Relaxed surfaces of Li2TiAl2Si3O12 (P1)

Miller indices refer to the conventional cell with roughly a = 6.4 Å, b = 6.4 Å, c = 5.3 Å, alpha = 105.0°, beta = 105.0°, gamma = 83.3°. A slab's termination, or an adsorbate's site, needn't be the most stable one. Unless it was free, the lattice is the bulk crystal's, which may come from another functional.

A (100) slab (4 Al, 4 Li, 24 O, 6 Si and 2 Ti atoms), relaxed in r2SCAN with the first 17 atoms held:
40
Lattice="5.3318 0 0 -1.7037 6.2468 0 0 0 26.806" pbc="T T F"
O 1.697 3.697 11.333
Li 1.37 1.709 11.684
Al 3.252 3.811 12.093
O 0.563 5.943 12.171
Ti 4.002 0.544 12.745
O 3.359 2.2 12.761
O 3.304 5.102 13.291
O 0.452 1.273 13.515
Al -0.386 5.679 13.983
O 0.331 3.997 14.057
O 3.01 0.228 14.566
Si 0.379 2.506 14.608
Li 2.229 4.664 15.071
O 1.796 2.454 15.43
O 4.45 2.206 15.616
Si 3.022 1.42 15.682
O -0.984 5.908 15.669
O 2.523 0.627 7.332
O 2.016 3.553 7.662
Al 1.583 5.339 8.015
Si 2.293 2.003 8.187
O 3.151 5.931 8.554
O 3.754 2.13 9.018
Li 4.076 4.252 9.061
O 1.063 1.738 9.289
Si 4.931 1.038 9.433
O 0.63 5.282 9.469
O -0.864 4.023 10.945
O 4.759 0.647 11.024
Si 0.553 4.759 10.975
O 3.054 1.064 17.246
O 2.605 4.67 17.224
Si -1.252 5.328 17.154
Li -0.484 2.229 17.595
O -0.154 4.23 17.68
O 0.487 0.446 18.119
Al 1.42 4.391 18.523
Ti 2.073 1.034 18.808
O 1.778 2.79 19.212
O 1.182 5.851 19.529

A (010) slab (4 Al, 4 Li, 24 O, 6 Si and 2 Ti atoms), relaxed in r2SCAN with the first 17 atoms held:
40
Lattice="5.3318 0 0 1.7528 6.182 0 0 0 26.8073" pbc="T T F"
Al 4.955 1.447 11.108
O 3.788 5.657 11.147
O 0.834 2.625 11.454
Li 5.685 4.595 11.737
Si 2.274 2.519 12.169
O 5.007 0.156 12.306
Al 3.07 5.605 12.83
O 2.473 3.907 12.932
O 2.266 1.21 13.228
O 4.763 4.964 13.579
Ti 4.002 0.575 14.031
O 4.719 2.277 14.054
Si 4.774 3.762 14.685
O 2.205 5.935 14.7
Li 1.37 1.546 15.272
O 6.203 3.769 15.474
O 3.359 0.435 15.681
O 6.84 5.664 7.241
O 1.033 2.903 7.533
Ti 0.523 1.087 7.91
Si 1.275 4.371 8.217
O 2.067 0.449 8.651
O 2.707 4.24 9.064
O 4.885 1.192 9.337
Li 3.038 2.156 9.278
O 5.36 4.612 9.264
Si 3.899 5.276 9.609
O 3.414 2.248 11.059
O 3.515 3.872 15.649
Si 2.145 4.723 15.84
O 1.51 1.645 17.314
Al 3.105 0.957 17.445
O 2.198 5.044 17.373
O 4.293 2.197 17.85
Li 3.933 4.119 17.94
O 4.953 5.656 18.306
Si 5.773 1.941 18.554
Al 6.522 5.157 18.83
O 6.243 3.384 19.215
O 0.229 0.539 19.404

A (110) slab (6 Al, 6 Li, 36 O, 9 Si and 3 Ti atoms), relaxed in r2SCAN with the first 25 atoms held:
60
Lattice="5.3318 0 0 0.049 8.4542 0 0 0 28.2371" pbc="T T F"
O 1.796 0.171 11.591
O 3.015 6.265 11.678
O 0.331 2.228 11.777
O 0.563 4.935 11.905
O 3.304 3.543 12.059
Ti 2.299 5.097 12.916
Li 2.229 1.945 12.958
Al 4.946 3.433 12.952
Li 4.998 6.668 13.04
O 1.307 3.553 13.932
O 4.08 5.035 13.975
O 1.655 6.218 14.135
O 2.709 0.405 14.218
O 5.325 8.284 14.249
O 4.348 2.36 14.273
Si 4.149 0.86 14.78
Al 1.548 7.808 14.853
Si 1.318 3.554 15.565
Si 4.007 5.081 15.622
O 2.747 4.14 16.093
O 0.093 4.446 16.146
O 1.262 2.086 16.233
O 3.959 6.503 16.332
O 4.142 0.756 16.46
O 1.6 7.818 16.614
O 2.153 0.325 7.396
O 4.952 7.802 7.562
Ti 3.678 0.504 8.269
Al 1.121 7.882 8.537
Li 4.267 6.227 8.676
Li 1.474 2.333 8.805
O 3.336 1.996 9.312
O 0.45 0.841 9.478
O 3.01 7.631 9.454
O 4.509 4.527 9.615
O 0.715 6.485 9.574
O 1.751 4.032 9.671
Si 0.596 5.007 10.237
Al 3.302 3.473 10.286
Si 0.376 0.814 11.113
Si 3.075 7.729 11.093
O 4.514 8.309 11.531
Ti 0.449 1.023 17.541
Al 3.155 7.609 17.529
Li 0.706 6.42 17.772
Li 3.495 2.932 18.129
O 5.295 2.443 18.465
O 2.502 6.21 18.451
O 4.547 8.001 18.68
O 1.849 0.605 18.775
O 3.9 4.107 19.641
Si 2.84 5.355 19.791
Al 0.238 3.471 19.95
O 1.372 4.778 20.148
Si 4.34 7.862 20.347
Si 1.626 0.764 20.428
O 3.701 6.416 20.725
O 1.044 2.19 20.839
O 3.169 0.471 20.913
O 0.527 8.111 20.885

A (01-1) slab (6 Al, 6 Li, 36 O, 9 Si and 3 Ti atoms), relaxed in r2SCAN with the first 24 atoms held:
60
Lattice="6.4256 0 0 0.541 7.2036 0 0 0 27.7976" pbc="T T F"
O 5.627 3.287 11.522
Li 3.651 2.595 11.576
Li 0.995 6.561 11.786
O 5.451 5.788 11.983
Al 4.223 7.026 12.237
O 0.757 1.47 12.592
O 2.759 6.303 12.792
O 1.079 4.409 13.111
O 4.177 1.128 13.287
Al 5.708 4.442 13.259
O 3.73 3.884 13.427
Si 2.468 4.975 13.656
Si 0.59 1.762 14.18
O 5.862 2.888 14.442
Ti 3.867 2.264 14.618
O 5.463 5.557 14.689
O 2.034 2.131 14.801
O 0.194 0.39 14.971
O 2.455 5.356 15.227
Si 5.871 6.796 15.599
Li 2.197 0.019 16.012
O 4.172 0.711 15.958
Li 5.966 3.985 16.222
O 3.996 3.212 16.419
Li 2.038 2.071 7.519
O 0.211 1.007 7.573
O 2.031 3.79 8.15
O 3.905 1.62 8.352
Al 5.579 2.053 8.385
O 2.703 6.903 8.686
O 5.739 3.691 8.84
Al 0.957 7.013 8.878
O 5.383 6.503 9.06
Si 3.522 0.307 9.208
Si 2.112 4.294 9.614
O 1.011 5.504 10.017
O 6.392 1.185 10.107
Ti 5.375 4.869 10.081
O 3.569 4.73 10.249
O 1.774 3.071 10.743
O 3.422 0.73 10.79
Si 0.438 2.29 11.189
Al 2.703 4.395 16.647
O 6.269 6.137 17.042
O 1.338 3.611 17.404
O 2.231 1.105 17.59
Al 4.144 1.816 17.627
O 5.963 1.896 17.821
O 3.26 5.489 17.935
Si 1.087 2.197 18.132
Si 5.98 6.373 18.622
O 4.302 0.344 18.914
O 3.82 3.052 19.12
Si 3.892 4.656 19.248
O 5.494 4.971 19.26
O 0.981 6.645 19.29
Ti 2.691 7.176 19.317
O 1.337 1.77 19.715
Li 5.528 1.943 19.804
O 3.245 5.695 20.353

A (120) slab (8 Al, 8 Li, 48 O, 12 Si and 4 Ti atoms), relaxed in r2SCAN with the first 33 atoms held:
80
Lattice="5.3318 0 0 1.8018 13.4297 0 0 0 25.6179" pbc="T T F"
Si 4.774 3.91 10.659
O 4.719 2.301 10.789
O 3.45 8.805 11.026
Al 3.12 12.635 11.028
Si 2.131 5.326 11.23
O 6.215 9.357 11.192
O 0.871 4.282 11.355
Al 5.004 8.152 11.432
O 3.549 4.551 11.508
Ti 4.002 0.782 11.558
Si 2.323 9.594 11.875
O 2.522 11.177 11.907
O 4.812 12.415 11.99
Li 1.37 2.218 12.207
O 2.084 6.423 12.381
O 0.452 0.364 12.533
O 3.359 1.424 13.085
O 5.056 7.564 13.092
Li 3.981 5.756 13.396
O 2.315 8.926 13.42
Si 4.823 11.863 13.527
O 4.768 10.254 13.657
O 1.697 3.328 13.893
Al 1.367 7.158 13.896
O 4.462 3.88 14.06
Si 2.181 13.279 14.098
O 6.252 12.235 14.222
Al 3.252 2.675 14.3
Ti 4.051 8.735 14.426
O 3.598 12.504 14.376
Si 0.57 4.117 14.742
O 0.769 5.701 14.774
O 3.059 6.938 14.857
O 1.357 5.103 7.468
O 3.923 6.157 7.625
O 6.035 7.961 7.555
O 2.492 12.261 7.551
O 4.691 10.331 7.73
Si 6.009 9.448 7.934
Li 0.675 3.359 7.953
O 3.545 0.72 8.104
O 0.924 1.433 8.249
Si 3.312 11.145 8.339
Al 5.139 0.124 8.429
Al 2.907 4.88 8.361
Ti 5.533 6.209 8.37
O 2.087 9.976 8.457
O 2.577 3.171 8.837
Si 2.412 1.566 8.871
O 4.751 4.406 9.136
Li 3.27 7.492 9.508
O 2.232 5.893 9.728
O 3.917 11.646 9.719
O 5.094 7.045 10.059
O 6.873 13.035 10.169
O 2.334 0.931 10.466
Li 5.718 11.323 10.651
Li 1.472 10.013 14.974
O 0.371 0.857 15.34
O 5.75 8.309 15.412
O 3.339 1.977 15.898
O 3.331 9.568 15.864
O 0.512 3.485 16.267
Li 2.188 0.449 16.368
Si 2.939 6.391 16.436
O 2.834 4.81 16.675
O 5.712 11.206 16.744
Al 5.088 1.81 16.91
Si 5.612 7.805 16.992
O 4.444 6.649 17.096
Al 4.207 10.346 17.164
Ti 2.506 2.973 17.278
O 1.759 7.17 17.285
Si 6.821 12.162 17.338
Li 4.708 4.587 17.412
O 4.518 0.167 17.636
O 2.954 11.598 17.584
O 1.391 1.665 17.754
O 5.077 9.008 17.921
O 4.062 2.867 18.124

A (10-2) slab (10 Al, 10 Li, 60 O, 15 Si and 5 Ti atoms), relaxed in r2SCAN with the first 38 atoms held:
100
Lattice="6.4749 0 0 0.4099 12.4913 0 0 0 27.3072" pbc="T T F"
O 5.462 9.033 11.327
Si 0.575 2.818 11.434
O 3.53 10.908 11.462
Li 3.914 2.229 11.62
O 3.657 4.258 11.724
O 0.613 6.933 11.836
Si 1.821 8.053 11.911
Al 5.084 7.451 12.107
O 3.273 7.565 12.341
O 1.238 0.02 12.427
Ti 5.947 0.033 12.612
Al 3.231 11.904 12.851
O 4.053 0.657 13.043
O 0.957 3.007 13.01
Li 0.792 5.287 13.117
O 1.398 9.081 13.115
Si 3.974 4.563 13.274
O 5.089 5.821 13.37
O 6.068 10.954 13.54
O 5.406 8.322 13.832
O 4.555 3.2 13.865
O 2.623 5.075 14.001
Si 6.553 9.476 13.973
Li 3.417 8.888 14.159
O 3.161 10.916 14.263
O 6.181 1.1 14.375
Si 0.915 2.22 14.449
Al 4.177 1.618 14.646
O 2.366 1.732 14.88
O 0.742 6.678 14.966
Ti 5.45 6.692 15.151
Al 2.325 6.071 15.389
O 0.46 9.666 15.548
O 3.556 7.316 15.582
O 0.492 3.248 15.654
Li 6.77 11.945 15.656
Si 3.477 11.222 15.813
O 4.592 12.479 15.908
O 2.957 11.856 7.122
Ti 1.308 11.697 7.79
O 5.973 12.256 7.854
O 2.189 2.372 8.009
Li 2.285 4.18 8.084
O 3.046 8.03 8.187
Al 4.328 11.743 8.179
O 6.614 4.925 8.365
O 1.242 10.069 8.394
O 5.892 2.263 8.743
O 0.373 7.688 8.803
Li 4.764 8.27 8.764
Si 1.775 8.56 8.894
Si 5.692 3.789 9.037
O 4.156 4.253 9.057
O 4.525 10.288 9.127
Si 2.286 1.499 9.275
O 1.129 0.233 9.366
O 3.718 0.63 9.444
Al 5.665 0.738 9.582
Ti 0.375 6.167 9.819
O 2.118 5.881 9.95
Al 3.695 5.332 10.36
O 4.996 6.491 10.51
O 1.887 8.914 10.519
O 1.963 2.275 10.714
O 6.39 4.078 10.666
Si 4.869 10.38 10.718
Li 1.694 10.911 10.756
O 5.99 11.658 10.807
O 5.889 1.637 11.276
O 5.149 5.084 16.045
O 4.536 2.437 16.368
Li 2.452 3.222 16.544
Si 5.654 3.649 16.53
O 2.113 11.743 16.538
O 4.213 9.997 16.558
O 2.204 5.068 16.79
O 5.679 7.743 16.858
Si 0.465 8.797 16.962
O 1.921 8.357 17.331
Al 3.653 7.882 17.414
Ti 4.369 0.842 17.723
O 6.346 0.997 18.008
O 6.416 9.912 18.044
O 2.59 1.359 18.074
O 6.098 3.625 18.1
Si 4.827 10.175 18.142
Al 1.812 12.416 18.182
Si 2.386 5.485 18.405
O 3.738 6.427 18.375
O 4.643 11.736 18.493
Li 5.745 6.059 18.701
O 3.996 9.041 18.842
O 2.948 4.084 19.037
O 1.061 6.068 19.015
Si 6.191 2.313 19.084
O 4.601 1.978 19.477
Al 2.704 2.495 19.461
Li 2.218 9.683 19.455
O 1.985 11.434 19.489
O 1.003 2.315 20.023

A (031) slab (12 Al, 12 Li, 72 O, 18 Si and 6 Ti atoms), relaxed in r2SCAN with the first 51 atoms held:
120
Lattice="6.4256 0 0 1.149 18.0122 0 0 0 27.6073" pbc="T T F"
O 3.189 6.623 11.479
O 6.885 12.957 11.493
O 3.455 9.686 11.625
Si 1.504 2.917 11.666
Si 2.421 17.888 11.784
Si 6.899 11.475 12.139
Al 7.199 14.536 12.136
O 1.67 1.403 12.227
O 5.321 7.795 12.285
O 5.091 2.147 12.443
O 5.086 4.85 12.395
Al 3.712 11.175 12.732
Li 3.971 14.172 12.672
O 5.509 11.035 12.789
O 5.735 15.208 12.753
O 1.107 3.932 12.881
Ti 3.326 8.075 12.87
O 1.493 8.278 12.969
Li 3.11 5.022 13.067
O 2.013 17.204 13.161
O 1.734 11.436 13.253
O 5.431 17.77 13.267
Si 6.475 7.73 13.44
O 2.001 14.499 13.399
Si 6.244 4.689 13.558
Al 4.595 1.337 13.91
Si 5.444 16.288 13.913
O 6.641 6.217 14.001
O 3.867 12.608 14.059
O 3.636 6.96 14.217
O 3.631 9.663 14.169
Li 1.367 0.973 14.446
O 3.131 2.009 14.527
Al 2.258 15.988 14.506
Ti 1.872 12.888 14.644
O 4.055 15.848 14.563
O 6.078 8.745 14.655
O 6.465 13.091 14.744
Li 1.656 9.835 14.841
O 5.835 4.005 14.935
O 2.828 4.571 15.041
O 6.705 16.249 15.027
O 5.823 1.3 15.173
Si 5.02 12.543 15.214
Si 4.789 9.502 15.332
Si 2.841 3.088 15.687
Al 3.141 6.15 15.684
O 5.187 11.03 15.775
O 2.413 17.421 15.833
O 2.177 14.476 15.943
O 2.182 11.773 15.991
O 3.28 0.689 7.401
Li 2.857 17.75 7.451
O 3.179 3.368 8.049
O 6.272 0.124 8.233
Si 3.211 1.791 8.483
O 2.657 16.227 8.602
O 2.111 5.784 9.14
Al 3.253 4.535 9.258
Ti 7.28 16.591 9.294
Al 0.11 1.351 9.431
O 1.886 1.589 9.448
Li 6.715 4.993 9.423
O 2.566 11.585 9.437
O 5.385 16.3 9.35
O 5.158 11.858 9.505
O 4.653 1.947 9.585
Li 6.96 12.297 9.631
O 2.095 8.375 9.705
Si 3.833 15.859 9.657
O 3.78 14.233 9.788
O 4.812 5.04 9.882
Si 3.819 12.565 9.995
Si 1.921 6.912 10.303
Al 2.284 10.028 10.284
O 0.289 3.099 10.546
Li 5.294 10.263 10.565
O 6.42 0.08 10.74
O 1.159 15.509 10.714
O 0.451 6.435 10.825
O 0.724 10.401 10.95
O 2.884 3.611 11.025
O 3.576 16.943 10.996
Ti 4.828 3.141 11.074
Al 5.123 6.262 11.228
Li 5.534 17.186 11.432
O 3.588 12.52 11.593
Al 5.882 2.667 16.286
O 1.845 7.192 16.404
O 1.466 2.777 16.485
O 4.645 13.525 16.471
Li 6.612 14.903 16.495
Li 6.508 6.03 16.626
O 4.321 8.809 16.65
Ti 6.746 17.599 16.629
O 4.881 17.795 16.64
O 4.082 3 16.764
O 4.483 6.103 16.968
Si 3.267 14.168 17.145
Si 3.453 17.213 17.132
O 6.062 1.306 17.621
O 6.238 4.134 17.594
Al 2.252 11.384 17.636
O 3.624 15.644 17.672
O 6.986 16.333 17.688
Si 1.669 8.071 17.835
O 1.704 9.76 17.762
Al 4.655 7.653 17.884
Si 1.29 3.589 18.006
O 2.406 4.72 17.998
Ti 4.285 4.378 18.157
O 6.488 7.671 18.188
O 2.732 12.974 18.178
O 1.752 0.024 18.422
O 3.036 7.722 18.691
Si 0.584 1.028 18.979
O 1.396 2.506 19.146
O 4.502 3.804 19.694
O 6.162 0.789 20.255
Li 4.919 2.05 20.495

A (01-2) slab (10 Al, 10 Li, 60 O, 15 Si and 5 Ti atoms), relaxed in r2SCAN with the first 38 atoms held:
100
Lattice="6.4256 0 0 -0.3723 12.6354 0 0 0 27.1976" pbc="T T F"
O -0.258 11.311 11.314
O 3.672 1.946 11.444
Si 0.9 10.138 11.371
O 3.91 8.658 11.528
Li 4.192 10.682 11.607
O 0.891 6.072 11.659
Si 2.045 4.926 11.809
Ti 5.322 5.549 12.043
O 3.489 5.489 12.261
O 1.993 0.284 12.408
Al 0.195 0.367 12.535
Si 3.382 1.005 12.72
Li 0.995 7.724 12.94
O 4.271 12.538 12.888
O 1.648 3.919 13.031
O 1.298 9.985 12.954
Al 4.223 8.318 13.2
O 5.451 7.07 13.396
O -0.05 1.913 13.482
O 4.718 9.909 13.724
O 5.627 4.566 13.843
Si 0.359 3.393 13.9
O 2.759 7.836 13.973
O 3.369 1.913 14.057
Li 3.651 3.937 14.136
O -0.022 11.962 14.188
Si 1.131 10.816 14.338
Ti 4.408 11.439 14.572
O 2.575 11.379 14.79
O 1.079 6.175 14.937
Al 5.708 6.257 15.064
Si 2.468 6.895 15.249
O 3.73 5.793 15.417
Li 0.454 0.979 15.469
O 0.757 3.24 15.483
O 0.735 9.809 15.56
Al 3.682 1.573 15.729
O 4.91 0.325 15.925
O 3.243 1.076 7.117
O 6.146 0.72 7.696
Al 1.578 1.252 7.765
O 2.453 10.49 7.899
Si 4.549 1.145 8.049
Li 2.429 8.622 7.956
O 3.225 4.763 8.076
O 0.656 7.856 8.34
O 1.427 2.745 8.513
Li 5.015 4.689 8.456
Si 1.943 4.28 8.817
O 6.071 10.702 8.769
O 4.7 2.461 8.938
O 0.586 5.181 8.85
O 4.319 8.585 8.953
Al 6.006 8.98 8.961
O 1.756 0.058 9.112
Si 2.519 11.44 9.102
O 3.939 12.438 9.173
Ti 5.948 12.244 9.507
Al 0.793 6.719 9.71
O 2.534 6.957 9.987
Si 3.918 7.665 10.22
O 5.206 6.625 10.415
Li 1.895 2.116 10.528
O 2.207 4.028 10.486
Al 5.117 2.457 10.636
O 2.266 10.763 10.608
O 0.317 8.822 10.722
O 6.293 1.13 10.863
O 5.631 3.974 11.264
O 5.447 7.838 16.039
Li 2.713 9.645 16.421
O 4.758 10.504 16.432
O 2.18 0.972 16.492
Si 5.901 9.278 16.464
O 4.399 2.913 16.559
O 2.387 7.8 16.597
O 5.844 5.226 16.718
Si 0.629 4.137 16.837
O 2.081 4.64 17.29
Ti 3.891 4.966 17.354
Al 4.674 12.171 17.558
O 2.827 11.67 17.931
O 0.223 11.958 17.859
Si 2.015 0.299 17.953
O 0.182 3.081 18.013
O -0.005 9.351 18.03
Si 5.041 2.587 18.09
O 3.93 6.405 18.347
Al 2.403 7.36 18.327
Li 5.888 6.858 18.418
O 4.954 1.05 18.451
O 3.087 9.011 18.838
O 4.162 3.701 18.858
Si 0.019 10.678 18.955
O 1.058 6.847 19.135
O 2.088 1.174 19.222
Li 2.222 3.005 19.189
O 4.92 11.054 19.395
Ti 3.03 10.562 19.461
O 1.239 10.716 19.995

A (001) slab (6 Al, 6 Li, 36 O, 9 Si and 3 Ti atoms), relaxed in r2SCAN with the first 20 atoms held:
60
Lattice="6.4256 0 0 -0.9134 6.4102 0 0 0 28.8679" pbc="T T F"
O 0.757 4.734 12.335
O 0.35 0.628 12.689
O 4.177 4.969 13.073
Ti 4.781 0.299 13.248
Li 0.454 2.652 13.214
Al 3.682 3.3 13.218
Si 0.59 6.044 13.279
O 2.948 0.33 13.472
O 4.91 2.231 13.892
O 2.218 3.162 14.119
O 0.194 5.601 14.799
O 5.086 0.106 15.29
O 0.538 2.016 15.66
Al 5.167 2.141 15.745
Si 1.927 2.801 15.662
Si 5.33 5.46 15.805
Li 2.197 6.054 15.807
O 4.921 3.936 16.005
O 3.189 1.854 16.252
O 1.914 4.163 16.533
O 2.008 3.437 7.442
O 0.854 5.935 7.749
Li 2.261 1.69 7.884
O 5.638 3.873 8.044
Si 2.054 4.837 8.119
O 3.54 5.604 8.118
Ti 5.421 5.608 8.238
O -0.03 1.042 8.941
Al 5.46 2.475 8.968
O 3.807 2.013 9.188
O 1.804 4.638 9.845
O 5.655 5.372 10.279
Si 3.396 1.614 10.688
O -0.103 2.856 10.654
Si 0.483 4.393 10.741
Al 0.244 0.85 10.752
O 2.014 0.848 10.768
Li 3.573 4.842 10.779
O 4.683 0.693 11.284
O 3.372 2.981 11.553
O -0.636 5.948 17.279
O 5.288 1.784 17.628
Si 0.064 0.841 18.228
O 1.508 1.543 18.335
Ti 3.297 1.644 18.297
Li 5.411 3.849 18.286
Al 2.05 4.438 18.278
O 2.806 6.065 18.507
O 3.436 3.424 18.824
O 0.613 4.146 19.141
O 6.015 0.334 19.675
Si 3.558 6.346 20.055
O 3.678 1.358 20.238
Al 3.619 3.319 20.789
Si 0.482 3.995 20.852
O 5.426 3.232 20.961
O 3.461 5.101 20.966
O 1.815 2.978 21.17
Li 1.42 0.829 21.383
O 0.575 5.439 21.467

A (10-1) slab (6 Al, 6 Li, 36 O, 9 Si and 3 Ti atoms), relaxed in r2SCAN with the first 24 atoms held:
60
Lattice="6.4749 0 0 -0.4965 7.126 0 0 0 27.7401" pbc="T T F"
O 5.902 2.528 11.386
Li 3.914 3.173 11.49
O 5.585 0.026 11.845
Li 0.792 6.563 11.8
Si 3.974 5.943 12.204
O 0.957 4.395 12.511
O 2.623 6.68 12.701
O 1.238 1.396 13.031
Ti 5.947 1.475 13.2
O 4.555 4.88 13.242
O 4.053 2.211 13.38
Al 2.821 0.979 13.643
Si 0.915 4.172 14.137
O 6.181 3.099 14.466
Al 4.177 3.68 14.535
O 5.658 0.338 14.626
O 2.366 3.869 14.713
O 0.492 5.562 14.896
O 2.751 0.56 15.315
Si 5.647 6.237 15.557
O 4.5 5.108 15.836
Li 2.511 5.753 15.94
Li -0.115 2.017 16.25
O 4.182 2.606 16.295
O 0.192 4.98 7.508
Li 4.059 2.177 7.986
O 2.125 1.278 8.113
O 4.357 4.109 8.359
Ti 0.682 6.576 8.433
Si 5.965 3.93 8.533
O 6.089 2.332 8.698
O 2.266 5.966 8.715
O 5.135 6.794 8.941
Al 3.87 5.572 9.182
Si 2.311 1.53 9.713
O 0.045 4.632 9.99
Al 5.678 1.09 10.089
O 3.868 1.404 10.086
O 1.154 0.47 10.228
O 1.945 2.926 10.506
O 3.706 5.119 10.853
Si 0.614 3.613 11.13
Si 2.974 1.539 16.581
O -0.424 6.945 16.957
O 1.634 2.233 17.076
O -0.221 3.996 17.605
Ti 4.51 4.106 17.731
O 3.603 0.58 17.799
O 2.521 4.834 17.811
Al 1.35 3.517 18.333
Si 5.917 6.698 18.589
O 4.607 5.725 18.83
O 4.118 2.892 19.042
Al 2.597 6.213 18.958
O 5.889 1.001 19.175
Si 4.307 1.329 19.222
O 0.847 6.365 19.231
O 1.465 3.046 19.918
O 3.479 0.39 20.218
Li 1.676 1.428 20.521

A (02-1) slab (8 Al, 8 Li, 48 O, 12 Si and 4 Ti atoms), relaxed in r2SCAN with the first 28 atoms held:
80
Lattice="6.4256 0 0 1.9955 10.7387 0 0 0 28.1249" pbc="T T F"
Li 3.651 0.59 11.611
O 5.627 1.243 11.848
O 2.752 9.884 12.072
O 6.173 9.286 12.564
O 6.917 6.18 12.694
O 3.91 5.774 13.101
O 5.451 3.33 13.301
Li 0.995 4.115 13.441
Si 2.586 9.494 13.638
O 3.73 0.999 13.829
O 1.079 1.608 13.759
O 2.189 7.919 13.792
Al 5.708 1.577 13.907
Al 4.223 4.352 14.044
Si 7.326 6.932 14.035
Ti 5.863 9.771 14.245
O 2.759 3.465 14.251
O 7.858 10.411 14.342
O 4.03 9.574 14.356
Si 2.468 1.898 14.489
Li 4.192 7.151 14.587
O 6.168 7.803 14.824
O 1.298 5.706 15.047
O 4.718 5.108 15.539
O 5.463 2.002 15.67
O 2.455 1.596 16.077
O 5.992 9.89 16.277
Li 7.962 10.676 16.416
O 0.355 0.981 7.324
Li 2.119 1.832 7.689
O 7.147 9.425 7.793
O 4.161 9.558 7.866
Al 2.453 10.077 7.939
O 3.874 0.897 8.069
Al 5.52 1.392 8.434
Si 5.686 10.015 8.361
O 2.106 3.099 8.999
O 5.574 2.715 9.524
O 6.424 0.003 9.637
O 5.63 9.88 9.997
O 7.014 7.375 10.348
Li 2.434 7.745 10.349
Si 2.088 2.929 10.555
O 2.588 5.807 10.772
O 5.281 5.187 10.9
O 1.778 1.353 11.042
Al 7.21 5.747 11.012
Al 5.827 8.457 10.966
Si 0.434 0.442 11.13
Ti 5.33 3.257 11.17
O 4.3 7.628 11.214
O 3.513 3.124 11.345
O 0.929 3.859 11.31
Si 3.999 6.063 11.488
Si 1.12 5.382 16.631
O 1.617 8.105 16.731
O 0.727 3.782 16.786
O 4.274 7.572 16.775
Al 6.246 8.099 16.848
Al 2.689 0.101 16.92
Li 2.77 3.308 16.9
Si 5.822 2.834 16.988
Ti 4.421 5.607 17.147
O 2.574 5.377 17.34
O 6.334 6.218 17.33
O 3.234 10.001 17.301
Si 2.982 8.371 17.548
O 4.643 3.732 17.678
O 6.207 1.741 18.17
O 3.435 0.512 18.568
O 6.075 8.593 18.635
O 3.032 7.971 19.071
Si 6.171 9.926 19.405
Si 6.046 1.358 19.726
O 7.707 10.459 19.776
Li 2.791 9.224 20.207
Ti 2.966 1.286 20.258
O 1.102 1.578 20.405
O 4.701 2.004 20.443
O 5.259 10.28 20.759

A (32-1) slab (12 Al, 12 Li, 72 O, 18 Si and 6 Ti atoms), relaxed in r2SCAN with the first 42 atoms held:
120
Lattice="9.969 0 0 -1.1228 10.8646 0 0 0 26.0104" pbc="T T F"
Li 4.927 7.167 11.141
Li 0.321 7.5 11.077
O 8.651 4.162 11.499
O -0.925 9.32 11.538
O 4.218 9.459 11.583
O 4.707 3.238 11.657
Si 5.084 1.675 11.761
Ti 7.654 5.948 11.84
O 1.596 9.26 11.771
Si 0.307 10.266 11.883
O 1.295 2.924 12.118
O 6.872 7.786 12.105
Al 7.783 0.305 12.313
O 6.556 1.526 12.414
Al 0.499 4.695 12.379
Si 3.002 8.989 12.536
O 3.917 1.013 12.625
O -0.464 6.281 12.631
O 9.188 1.288 12.65
O 3.262 7.386 12.695
Li 7.753 3.062 13.037
Li 3.146 3.395 12.973
O 1.508 0.057 13.395
O 1.901 5.215 13.433
O 7.043 5.354 13.479
O 6.41 9.997 13.553
Ti 0.511 1.843 13.736
O 4.422 5.155 13.666
Si 6.787 8.434 13.656
Si 3.132 6.161 13.779
O -0.272 3.681 14.001
O 2.997 9.683 14.014
Al -0.483 7.064 14.209
Al 3.324 0.59 14.275
O 8.258 8.285 14.31
Si 5.827 4.884 14.432
O 2.361 2.176 14.527
O 5.62 7.772 14.521
O 0.922 8.047 14.546
O 6.087 3.281 14.59
Li -0.513 9.821 14.933
Li 4.849 10.155 14.869
O 8.383 9.437 6.342
O 2.773 1.769 7.272
Si -0.843 8.731 7.516
Li 7.13 10.278 7.511
Li 0.22 5.405 7.615
O 8.912 6.994 7.603
O 3.728 7.276 7.577
O 0.819 8.924 7.572
Li 1.584 10.81 7.888
Ti 3.1 3.117 8.194
O 1.987 4.759 8.195
O 6.336 6.182 8.182
Al 2.335 8.283 8.219
O 6.581 0.233 8.341
Si 4.893 6.877 8.586
O 4.983 3.22 8.694
Si 7.922 6.295 8.695
O 8.653 4.805 8.838
O 8.323 9.228 8.866
O 3.132 9.693 8.851
Al 6.106 1.774 8.964
O 1.736 7.165 9.419
O 5.331 8.1 9.538
Si 2.197 5.638 9.574
O 7.296 2.769 9.709
O 3.991 5.669 9.67
O -0.015 2.634 9.781
Ti 4.689 9.997 9.79
O 2.61 2.709 9.872
Si 8.642 3.564 9.964
O 8.165 7.014 10.146
Al 5.115 4.198 10.249
O 5.177 1.011 10.268
Al 7.696 8.902 10.499
Si 1.298 2.198 10.659
O 1.449 0.597 10.77
O 1.354 5.131 10.812
O 6.298 5.329 10.811
O 6.566 10.268 10.759
O 4.736 1.076 15.28
O 3.188 6.802 15.297
O -0.102 1.297 15.395
Si -0.308 4.363 15.539
O 9.321 5.935 15.485
O 7.25 1.049 15.574
Si 5.931 2.033 15.641
Ti 2.135 8.559 15.733
O 5.902 5.545 15.892
O 1.557 10.496 15.921
Al 2.396 2.943 16.173
Al 5.088 7.325 16.195
O 8.393 3.791 16.315
O 1.102 4.117 16.273
Si 8.651 0.872 16.388
O 4.108 8.873 16.518
O 7.802 10.158 16.617
O 3.717 3.971 16.661
Li 7.744 6.104 16.825
Li 2.613 5.641 16.855
O 6.684 7.719 16.977
O 5.976 2.624 17.139
O 1.182 8.23 17.22
O 2.224 1.745 17.44
Si 2.752 0.219 17.48
Ti 5.158 4.75 17.529
Al 7.572 3.17 17.696
O 4.413 6.336 17.697
Si 7.282 9.007 17.705
O 8.633 1.689 17.813
Al 4.396 9.798 17.941
O 3.077 10.841 18.167
O 6.806 4.58 18.416
O 0.442 10.402 18.374
Li 0.555 1.242 18.469
O 8.638 8.551 18.453
O 6.02 9.744 18.481
Si 0.323 8.723 18.636
O 0.975 8.11 19.874
